Relaxed structures from a DFT study of the reaction Ga(CH3)3(g) + H* → Ga(CH3)2* + CH4(g) (exchange with a surface group; the molecule's C atom bonds to the surface group's H atom, and the rest of the molecule stays on the surface) at a surface Al atom on H-covered AlN(0001)

They can include metastable forms and reference structures, such as a clean host or a free molecule. Learned potentials proposed many of the starting structures, and made any amorphous part.

A slab (48 Al, 3 B, 9 F, 18 H and 48 N atoms), relaxed in r2SCAN+rVV10 with the first 45 atoms held:
126
Lattice="10.7519 0 0 -5.3759 9.3114 0 0 0 27.5" pbc="T T F"
F 3.006 1.156 6
F 8.248 2.026 6
F -0.502 3.026 6
F -2.37 4.259 6
F 2.872 5.129 6
F 4.874 6.13 6
F 3.006 7.363 6
F -2.504 8.233 6
F -0.502 9.234 6
B 3.584 0 6.457
B -1.792 3.104 6.457
B 3.584 6.208 6.457
H 8.96 0 6.987
H 0.896 1.552 6.987
H 6.272 1.552 6.987
H 3.584 3.104 6.987
H 0.896 4.656 6.987
H 6.272 4.656 6.987
H -1.792 6.208 6.987
H -4.48 7.76 6.987
H 0.896 7.76 6.987
N 3.584 0 7.997
N 8.96 0 7.997
N 0.896 1.552 7.997
N 6.272 1.552 7.997
N -1.792 3.104 7.997
N 3.584 3.104 7.997
N 0.896 4.656 7.997
N 6.272 4.656 7.997
N -1.792 6.208 7.997
N 3.584 6.208 7.997
N -4.48 7.76 7.997
N 0.896 7.76 7.997
Al 1.792 0 8.585
Al 7.168 0 8.585
Al -0.896 1.552 8.585
Al 4.48 1.552 8.585
Al 1.792 3.104 8.585
Al 7.168 3.104 8.585
Al -0.896 4.656 8.585
Al 4.48 4.656 8.585
Al -3.584 6.208 8.585
Al 1.792 6.208 8.585
Al -0.896 7.76 8.585
Al 4.48 7.76 8.585
N 1.788 0 10.473
N 7.168 0 10.46
N -0.894 1.548 10.473
N 4.482 1.556 10.473
N 1.792 3.104 10.46
N 7.163 3.104 10.473
N -0.894 4.66 10.473
N 4.482 4.652 10.473
N -3.584 6.208 10.46
N 1.788 6.207 10.473
N -0.894 7.756 10.473
N 4.482 7.763 10.473
Al 3.584 0 11.088
Al 8.96 0 11.089
Al 0.896 1.552 11.089
Al 6.272 1.552 11.089
Al -1.792 3.104 11.088
Al 3.584 3.104 11.089
Al 0.896 4.655 11.089
Al 6.272 4.656 11.089
Al -1.792 6.208 11.089
Al 3.584 6.207 11.088
Al -4.48 7.759 11.089
Al 0.896 7.76 11.089
N 3.584 0 12.997
N 8.957 0 12.962
N 6.273 1.55 12.962
N 0.897 1.554 12.962
N -1.792 3.104 12.997
N 3.581 3.104 12.962
N 0.897 4.653 12.962
N 6.273 4.658 12.962
N -1.795 6.208 12.962
N 3.584 6.208 12.996
N -4.479 7.757 12.962
N 0.897 7.762 12.962
Al 1.767 0 13.578
Al 7.168 0 13.613
Al -0.883 1.53 13.578
Al 4.493 1.574 13.578
Al 1.792 3.104 13.613
Al 7.143 3.104 13.578
Al 4.493 4.634 13.578
Al -0.883 4.678 13.578
Al -3.584 6.208 13.613
Al 1.767 6.207 13.578
Al -0.883 7.738 13.578
Al 4.493 7.781 13.578
N 1.782 0 15.469
N 7.168 0 15.464
N -0.891 1.543 15.469
N 4.485 1.561 15.469
N 1.792 3.104 15.464
N 7.158 3.104 15.469
N 4.485 4.647 15.469
N -0.891 4.665 15.469
N -3.584 6.208 15.464
N 1.782 6.208 15.469
N -0.891 7.751 15.469
N 4.485 7.768 15.469
Al 3.584 0 15.753
Al -1.792 3.104 15.753
Al 3.584 6.207 15.753
Al 8.939 0 16.174
Al 6.282 1.534 16.174
Al 0.907 1.57 16.174
Al 3.563 3.104 16.174
Al 0.906 4.638 16.174
Al 6.282 4.674 16.174
Al -1.813 6.208 16.174
Al -4.469 7.741 16.174
Al 0.906 7.778 16.174
H 8.956 0 17.752
H 6.274 1.549 17.752
H 0.898 1.555 17.752
H 3.58 3.104 17.753
H 0.898 4.652 17.752
H 6.274 4.659 17.752
H -1.796 6.208 17.752
H -4.478 7.756 17.752
H 0.898 7.762 17.752

A molecule (3 C, 1 Ga and 9 H atoms), relaxed in r2SCAN+rVV10:
13
pbc="F F F"
Ga 0.001 -0.018 -0.001
C -0.134 0.05 -1.956
H -0.14 1.098 -2.273
H 0.717 -0.427 -2.445
H -1.055 -0.403 -2.323
C 1.758 0.054 0.866
H 2.034 1.102 1.018
H 1.751 -0.422 1.848
H 2.54 -0.399 0.256
C -1.624 -0.123 1.089
H -1.872 -1.177 1.251
H -1.493 0.33 2.073
H -2.483 0.335 0.597

A slab (48 Al, 3 B, 3 C, 9 F, 1 Ga, 27 H and 48 N atoms), relaxed in r2SCAN+rVV10 with the first 45 atoms held:
139
Lattice="10.7519 0 0 -5.3759 9.3114 0 0 0 27.5" pbc="T T F"
F 3.006 1.156 6
F 8.248 2.026 6
F -0.502 3.026 6
F -2.37 4.259 6
F 2.872 5.129 6
F 4.874 6.13 6
F 3.006 7.363 6
F -2.504 8.233 6
F -0.502 9.234 6
B 3.584 0 6.457
B -1.792 3.104 6.457
B 3.584 6.208 6.457
H 8.96 0 6.987
H 0.896 1.552 6.987
H 6.272 1.552 6.987
H 3.584 3.104 6.987
H 0.896 4.656 6.987
H 6.272 4.656 6.987
H -1.792 6.208 6.987
H -4.48 7.76 6.987
H 0.896 7.76 6.987
N 3.584 0 7.997
N 8.96 0 7.997
N 0.896 1.552 7.997
N 6.272 1.552 7.997
N -1.792 3.104 7.997
N 3.584 3.104 7.997
N 0.896 4.656 7.997
N 6.272 4.656 7.997
N -1.792 6.208 7.997
N 3.584 6.208 7.997
N -4.48 7.76 7.997
N 0.896 7.76 7.997
Al 1.792 0 8.585
Al 7.168 0 8.585
Al -0.896 1.552 8.585
Al 4.48 1.552 8.585
Al 1.792 3.104 8.585
Al 7.168 3.104 8.585
Al -0.896 4.656 8.585
Al 4.48 4.656 8.585
Al -3.584 6.208 8.585
Al 1.792 6.208 8.585
Al -0.896 7.76 8.585
Al 4.48 7.76 8.585
N 1.786 -0.001 10.466
N 7.165 0 10.459
N -0.892 1.548 10.474
N 4.483 1.557 10.468
N 1.794 3.102 10.462
N 7.163 3.104 10.475
N -0.894 4.662 10.475
N 4.481 4.651 10.477
N -3.583 6.209 10.461
N 1.787 6.209 10.476
N -0.894 7.754 10.466
N 4.484 7.762 10.475
Al 0.901 1.546 11.092
Al 6.267 1.55 11.092
Al -1.791 3.105 11.084
Al 3.586 3.098 11.094
Al 0.897 4.654 11.085
Al 6.273 4.659 11.087
Al -1.79 6.214 11.096
Al 3.584 6.208 11.088
Al -4.475 7.763 11.094
Al 0.888 7.761 11.093
Al -1.792 9.309 11.081
Al 3.581 9.31 11.083
N 0.904 1.548 12.966
N 6.267 1.547 12.965
N -1.791 3.107 12.996
N 3.584 3.094 12.972
N 0.899 4.65 12.959
N 6.271 4.663 12.962
N -1.793 6.216 12.97
N 3.585 6.208 13.005
N -4.471 7.762 12.966
N 0.885 7.765 12.966
N -1.792 9.309 12.964
N 3.578 9.309 12.953
Al 4.479 1.534 13.602
Al 9.87 1.524 13.558
Al 1.79 3.098 13.598
Al 7.138 3.103 13.561
Al 4.494 4.629 13.564
Al -0.881 4.686 13.57
Al -3.581 6.213 13.614
Al 1.756 6.214 13.566
Al -0.903 7.768 13.623
Al 4.502 7.79 13.568
Al -3.572 9.309 13.614
Al 1.789 9.308 13.604
N 9.85 1.539 15.445
N 1.788 0 15.48
N 4.486 1.552 15.478
N 1.8 3.1 15.469
N 7.16 3.118 15.452
N 4.477 4.645 15.478
N -0.876 4.658 15.466
N 1.777 6.206 15.456
N 7.166 6.205 15.472
N -0.901 7.757 15.494
N 4.482 7.773 15.459
N 1.791 9.31 15.46
Al -1.789 3.103 15.716
Al 3.576 6.22 15.714
Al 3.579 3.08 16.047
Al 0.891 1.545 16.129
Al 6.286 1.541 16.128
Al 8.935 0 16.16
Al 0.913 4.644 16.155
Al 6.289 4.676 16.16
Al -1.801 6.211 16.165
Al -4.468 7.757 16.159
Al 0.889 7.776 16.159
Al -1.799 9.302 16.158
H 8.972 0.017 17.742
H 0.807 1.63 17.707
H 6.347 1.617 17.709
H 6.205 4.623 17.743
H 0.991 4.657 17.74
H -1.803 6.093 17.747
H 0.958 7.744 17.744
H 6.228 7.729 17.745
H 3.6 3.095 17.751
C 3.575 0.189 18.137
H 4.526 0.683 18.382
H 2.666 0.774 18.354
H -1.863 8.597 18.745
Ga 3.613 2.475 19.396
H 1.122 3.046 19.472
H 6.052 3.189 19.559
C 5.384 2.596 20.179
C 1.853 2.673 20.184
H 5.812 1.602 20.302
H 1.517 1.71 20.57
H 1.94 3.372 21.018
H 5.283 3.062 21.161

A slab (48 Al, 3 B, 2 C, 9 F, 1 Ga, 23 H and 48 N atoms), relaxed in r2SCAN+rVV10 with the first 45 atoms held:
134
Lattice="10.7519 0 0 -5.3759 9.3114 0 0 0 27.5" pbc="T T F"
F 3.006 1.156 6
F 8.248 2.026 6
F -0.502 3.026 6
F -2.37 4.259 6
F 2.872 5.129 6
F 4.874 6.13 6
F 3.006 7.363 6
F -2.504 8.233 6
F -0.502 9.234 6
B 3.584 0 6.457
B -1.792 3.104 6.457
B 3.584 6.208 6.457
H 8.96 0 6.987
H 0.896 1.552 6.987
H 6.272 1.552 6.987
H 3.584 3.104 6.987
H 0.896 4.656 6.987
H 6.272 4.656 6.987
H -1.792 6.208 6.987
H -4.48 7.76 6.987
H 0.896 7.76 6.987
N 3.584 0 7.997
N 8.96 0 7.997
N 0.896 1.552 7.997
N 6.272 1.552 7.997
N -1.792 3.104 7.997
N 3.584 3.104 7.997
N 0.896 4.656 7.997
N 6.272 4.656 7.997
N -1.792 6.208 7.997
N 3.584 6.208 7.997
N -4.48 7.76 7.997
N 0.896 7.76 7.997
Al 1.792 0 8.585
Al 7.168 0 8.585
Al -0.896 1.552 8.585
Al 4.48 1.552 8.585
Al 1.792 3.104 8.585
Al 7.168 3.104 8.585
Al -0.896 4.656 8.585
Al 4.48 4.656 8.585
Al -3.584 6.208 8.585
Al 1.792 6.208 8.585
Al -0.896 7.76 8.585
Al 4.48 7.76 8.585
N -0.894 1.547 10.478
N 4.483 1.558 10.467
N 1.792 3.104 10.462
N 7.164 3.105 10.476
N 4.484 4.649 10.468
N -0.894 4.66 10.48
N -3.585 6.209 10.462
N 1.785 6.209 10.474
N -0.893 7.754 10.469
N 4.486 7.765 10.47
N -3.593 9.31 10.466
N 1.792 9.309 10.461
Al 3.58 0.001 11.076
Al 0.901 1.547 11.091
Al 6.27 1.55 11.085
Al 3.587 3.104 11.093
Al 8.959 3.103 11.089
Al 0.899 4.656 11.089
Al 6.269 4.659 11.093
Al -1.795 6.214 11.092
Al 3.589 6.207 11.075
Al -4.478 7.763 11.101
Al 0.891 7.76 11.095
Al 3.585 9.306 11.09
N 3.577 0.001 12.957
N 0.905 1.55 12.965
N 6.274 1.545 12.955
N -1.791 3.103 13.007
N 3.582 3.103 12.966
N 0.902 4.657 12.972
N 6.267 4.661 12.969
N -1.8 6.216 12.969
N 3.591 6.205 12.966
N -4.476 7.761 12.977
N 0.89 7.764 12.977
N 3.582 9.301 12.966
Al 1.797 0.001 13.618
Al 7.169 0.006 13.595
Al -0.874 1.517 13.566
Al 4.48 1.546 13.584
Al 1.799 3.094 13.595
Al 7.129 3.102 13.566
Al 4.479 4.644 13.596
Al -0.888 4.688 13.556
Al 1.801 6.215 13.554
Al 7.163 6.211 13.618
Al -0.915 7.773 13.596
Al 4.49 7.758 13.594
N 4.505 1.557 15.441
N 1.779 0.016 15.49
N 9.852 1.533 15.457
N 1.782 3.111 15.471
N 7.158 3.103 15.46
N -0.888 4.662 15.469
N 4.475 4.653 15.484
N -3.581 6.206 15.482
N 1.804 6.212 15.453
N -0.91 7.763 15.478
N 4.474 7.751 15.476
N 1.789 9.302 15.471
Al 8.955 3.092 15.71
Al 0.908 4.654 16.01
Al 3.597 6.203 15.984
Al 0.874 7.77 15.995
Al 3.573 9.303 16.142
Al 3.575 0.048 16.175
Al 6.263 1.542 16.159
Al 0.9 1.56 16.181
Al 3.584 3.057 16.162
Al 6.277 4.663 16.156
Al -1.813 6.228 16.163
Al -4.467 7.765 16.154
H 6.347 1.532 17.744
H 6.265 4.62 17.744
H 0.865 4.893 17.696
H -1.692 6.136 17.749
H 0.871 7.557 17.693
H 6.21 7.741 17.743
H 3.552 9.261 17.732
H 0.733 1.727 17.754
H 3.858 5.201 17.924
H 3.977 7.058 17.877
C 3.441 6.168 18.261
Ga 1.468 6.24 18.58
H 3.853 6.187 19.276
H -0.454 6.204 20.213
C 0.627 6.243 20.323
H 0.965 5.381 20.898
H 0.899 7.155 20.856
